Relaxed surfaces of FeCuCo6 (Fm-3m)

Miller indices refer to the conventional cell with roughly a = 7.0 Å. A slab's termination, or an adsorbate's site, needn't be the most stable one. Unless it was free, the lattice is the bulk crystal's, which may come from another functional.

A (111) slab (18 Co, 3 Cu and 3 Fe atoms, net moment 41.7 μB), relaxed in r2SCAN with the first 8 atoms held:
24
Lattice="4.9673 0 0 2.3739 4.3633 0 0 0 24.345" pbc="T T F"
Cu 2.374 1.411 11.152
Co 4.858 1.411 11.152
Co 3.561 3.593 11.152
Co 6.045 3.593 11.152
Co 1.077 0.64 13.193
Co 3.561 0.64 13.193
Co 2.264 2.822 13.193
Fe 4.748 2.822 13.193
Cu 4.93 2.93 7.007
Co 1.27 0.755 7.15
Co 3.738 0.753 7.168
Co 2.448 2.924 7.168
Co 3.673 2.183 9.097
Co 6.143 2.182 9.084
Co 4.852 4.354 9.084
Fe 7.34 4.363 9.159
Cu 7.141 4.244 15.2
Co 3.456 2.054 15.27
Co 5.973 2.05 15.269
Co 4.656 4.267 15.269
Co 4.701 1.317 17.203
Co 3.403 3.5 17.203
Co 5.884 3.497 17.2
Fe 2.218 1.319 17.372

A (331) slab (42 Co, 7 Cu and 7 Fe atoms, net moment 98.5 μB), relaxed in r2SCAN with the first 24 atoms held:
56
Lattice="5.0759 0 0 2.5379 10.6098 0 0 0 24.8185" pbc="T T F"
Co 1.269 2.578 10.356
Co 3.807 2.578 10.356
Co 2.538 7.883 10.356
Fe 5.076 7.883 10.356
Co 2.538 4.548 11.177
Cu 5.076 4.548 11.177
Co 3.807 9.853 11.177
Co 6.345 9.853 11.177
Co 2.538 1.214 11.999
Fe 5.076 1.214 11.999
Co 3.807 6.519 11.999
Co 6.345 6.519 11.999
Co 1.269 3.185 12.82
Co 3.807 3.185 12.82
Cu 2.538 8.49 12.82
Co 5.076 8.49 12.82
Fe 2.538 5.156 13.641
Co 5.076 5.156 13.641
Co 3.807 10.46 13.641
Co 6.345 10.46 13.641
Cu 2.538 1.821 14.463
Co 5.076 1.821 14.463
Co 3.807 7.126 14.463
Co 6.345 7.126 14.463
Fe 2.538 10.484 7.144
Co 2.538 0.099 7.23
Co 3.814 5.352 7.295
Co 6.337 5.352 7.295
Cu 2.538 7.396 7.81
Co 1.232 1.938 7.887
Co 3.843 1.938 7.887
Co 5.076 7.345 7.941
Fe 2.538 3.836 8.686
Co 5.076 3.884 8.682
Co 3.824 9.26 8.723
Co 6.328 9.26 8.723
Co 5.076 0.616 9.505
Co 3.783 5.904 9.515
Co 6.369 5.904 9.515
Cu 2.538 0.63 9.583
Fe 5.076 9.1 15.246
Co 1.229 3.762 15.312
Co 3.847 3.762 15.312
Co 2.538 9.127 15.29
Co 1.273 0.477 16.1
Co 3.802 0.477 16.1
Cu 5.076 5.787 16.14
Co 2.538 5.777 16.165
Co 3.764 7.738 16.843
Co 6.388 7.738 16.843
Co 2.538 2.416 16.866
Fe 5.076 2.232 17.089
Co 5.076 9.675 17.501
Co 1.275 4.26 17.56
Co 3.801 4.26 17.56
Cu 2.538 9.746 17.691
